Relaxed structures from a DFT study of a single Ru adatom on Ru(0001) with Cr in a quarter of its top layer

They can include metastable forms and reference structures, such as a clean host or a free molecule. Learned potentials proposed many of the starting structures, and made any amorphous part.

A clean slab (Cr4Ru60, net moment 9 μB), relaxed in r2SCAN+rVV10 with the first 32 atoms held:
64
Lattice="10.7864 0 0 5.3932 9.3413 0 0 0 21.9" pbc="T T F"
Ru 0 0 2
Ru 2.697 0 2
Ru 5.393 0 2
Ru 8.09 0 2
Ru 1.348 2.335 2
Ru 4.045 2.335 2
Ru 6.742 2.335 2
Ru 9.438 2.335 2
Ru 2.697 4.671 2
Ru 5.393 4.671 2
Ru 8.09 4.671 2
Ru 10.786 4.671 2
Ru 4.045 7.006 2
Ru 6.742 7.006 2
Ru 9.438 7.006 2
Ru 12.135 7.006 2
Ru 2.697 1.557 4.127
Ru 5.393 1.557 4.127
Ru 8.09 1.557 4.127
Ru 10.786 1.557 4.127
Ru 4.045 3.892 4.127
Ru 6.742 3.892 4.127
Ru 9.438 3.892 4.127
Ru 12.135 3.892 4.127
Ru 5.393 6.228 4.127
Ru 8.09 6.228 4.127
Ru 10.786 6.228 4.127
Ru 13.483 6.228 4.127
Ru 6.742 8.563 4.127
Ru 9.438 8.563 4.127
Ru 12.135 8.563 4.127
Ru 14.831 8.563 4.127
Ru 0 0 6.248
Ru 2.697 0.013 6.249
Ru 5.393 0 6.248
Ru 8.09 0.013 6.249
Ru 1.36 2.329 6.249
Ru 4.033 2.329 6.249
Ru 6.753 2.329 6.249
Ru 9.427 2.329 6.249
Ru 2.697 4.671 6.248
Ru 5.393 4.684 6.249
Ru 8.09 4.671 6.248
Ru 10.786 4.684 6.249
Ru 4.056 6.999 6.249
Ru 6.73 6.999 6.249
Ru 9.45 6.999 6.249
Ru 12.123 6.999 6.249
Ru 5.393 1.563 8.312
Ru 10.786 1.563 8.312
Ru 4.051 3.889 8.312
Ru 6.736 3.889 8.312
Ru 9.444 3.889 8.312
Ru 12.129 3.889 8.312
Ru 8.09 6.234 8.312
Ru 13.483 6.234 8.312
Ru 6.747 8.56 8.312
Ru 9.432 8.56 8.312
Ru 12.14 8.56 8.312
Ru 14.826 8.56 8.312
Cr 2.697 1.557 8.412
Cr 8.09 1.557 8.412
Cr 5.393 6.228 8.412
Cr 10.786 6.228 8.412

A clean slab (Cr4Ru60), relaxed in PBEsol with the first 32 atoms held:
64
Lattice="10.7644 0 0 5.3822 9.3222 0 0 0 21.8553" pbc="T T F"
Ru 0 0 1.996
Ru 2.691 0 1.996
Ru 5.382 0 1.996
Ru 8.073 0 1.996
Ru 1.346 2.33 1.996
Ru 4.037 2.33 1.996
Ru 6.728 2.33 1.996
Ru 9.419 2.33 1.996
Ru 2.691 4.661 1.996
Ru 5.382 4.661 1.996
Ru 8.073 4.661 1.996
Ru 10.764 4.661 1.996
Ru 4.037 6.992 1.996
Ru 6.728 6.992 1.996
Ru 9.419 6.992 1.996
Ru 12.11 6.992 1.996
Ru 2.691 1.554 4.118
Ru 5.382 1.554 4.118
Ru 8.073 1.554 4.118
Ru 10.764 1.554 4.118
Ru 4.037 3.884 4.118
Ru 6.728 3.884 4.118
Ru 9.419 3.884 4.118
Ru 12.11 3.884 4.118
Ru 5.382 6.215 4.118
Ru 8.073 6.215 4.118
Ru 10.764 6.215 4.118
Ru 13.456 6.215 4.118
Ru 6.728 8.545 4.118
Ru 9.419 8.545 4.118
Ru 12.11 8.545 4.118
Ru 14.801 8.545 4.118
Ru 0 0 6.248
Ru 5.382 0 6.248
Ru 2.691 4.661 6.248
Ru 8.073 4.661 6.248
Ru 2.691 0.017 6.262
Ru 8.073 0.017 6.262
Ru 1.36 2.322 6.262
Ru 4.022 2.322 6.262
Ru 6.742 2.322 6.262
Ru 9.404 2.322 6.262
Ru 5.382 4.678 6.262
Ru 10.764 4.678 6.262
Ru 4.051 6.983 6.262
Ru 6.713 6.983 6.262
Ru 9.433 6.983 6.262
Ru 12.096 6.983 6.262
Cr 2.691 1.554 8.203
Cr 8.073 1.554 8.203
Cr 5.382 6.215 8.203
Cr 10.764 6.215 8.203
Ru 5.382 1.55 8.295
Ru 10.764 1.55 8.295
Ru 4.034 3.886 8.295
Ru 6.731 3.886 8.295
Ru 9.416 3.886 8.295
Ru 12.113 3.886 8.295
Ru 8.073 6.211 8.295
Ru 13.456 6.211 8.295
Ru 6.725 8.547 8.295
Ru 9.422 8.547 8.295
Ru 12.107 8.547 8.295
Ru 14.804 8.547 8.295

A clean slab (Cr4Ru60, net moment 8.2 μB), relaxed in RPBE with the first 32 atoms held:
64
Lattice="10.9376 0 0 5.4688 9.4723 0 0 0 22.207" pbc="T T F"
Ru 0 0 2.028
Ru 2.734 0 2.028
Ru 5.469 0 2.028
Ru 8.203 0 2.028
Ru 1.367 2.368 2.028
Ru 4.102 2.368 2.028
Ru 6.836 2.368 2.028
Ru 9.57 2.368 2.028
Ru 2.734 4.736 2.028
Ru 5.469 4.736 2.028
Ru 8.203 4.736 2.028
Ru 10.938 4.736 2.028
Ru 4.102 7.104 2.028
Ru 6.836 7.104 2.028
Ru 9.57 7.104 2.028
Ru 12.305 7.104 2.028
Ru 2.734 1.579 4.184
Ru 5.469 1.579 4.184
Ru 8.203 1.579 4.184
Ru 10.938 1.579 4.184
Ru 4.102 3.947 4.184
Ru 6.836 3.947 4.184
Ru 9.57 3.947 4.184
Ru 12.305 3.947 4.184
Ru 5.469 6.315 4.184
Ru 8.203 6.315 4.184
Ru 10.938 6.315 4.184
Ru 13.672 6.315 4.184
Ru 6.836 8.683 4.184
Ru 9.57 8.683 4.184
Ru 12.305 8.683 4.184
Ru 15.039 8.683 4.184
Ru 0 0 6.343
Ru 2.734 0.016 6.34
Ru 5.469 0 6.343
Ru 8.203 0.016 6.34
Ru 1.381 2.36 6.34
Ru 4.088 2.36 6.34
Ru 6.85 2.36 6.34
Ru 9.556 2.36 6.34
Ru 2.734 4.736 6.343
Ru 8.203 4.736 6.343
Ru 5.469 4.752 6.34
Ru 10.938 4.752 6.34
Ru 4.115 7.096 6.34
Ru 6.822 7.096 6.34
Ru 9.584 7.096 6.34
Ru 12.291 7.096 6.34
Cr 2.734 1.579 8.45
Ru 5.469 1.584 8.424
Cr 8.203 1.579 8.45
Ru 10.938 1.584 8.424
Ru 4.106 3.944 8.424
Ru 6.831 3.944 8.424
Ru 9.575 3.944 8.424
Ru 12.3 3.944 8.424
Cr 5.469 6.315 8.45
Ru 8.203 6.32 8.424
Cr 10.938 6.315 8.45
Ru 13.672 6.32 8.424
Ru 6.841 8.68 8.424
Ru 9.566 8.68 8.424
Ru 12.309 8.68 8.424
Ru 15.035 8.68 8.424
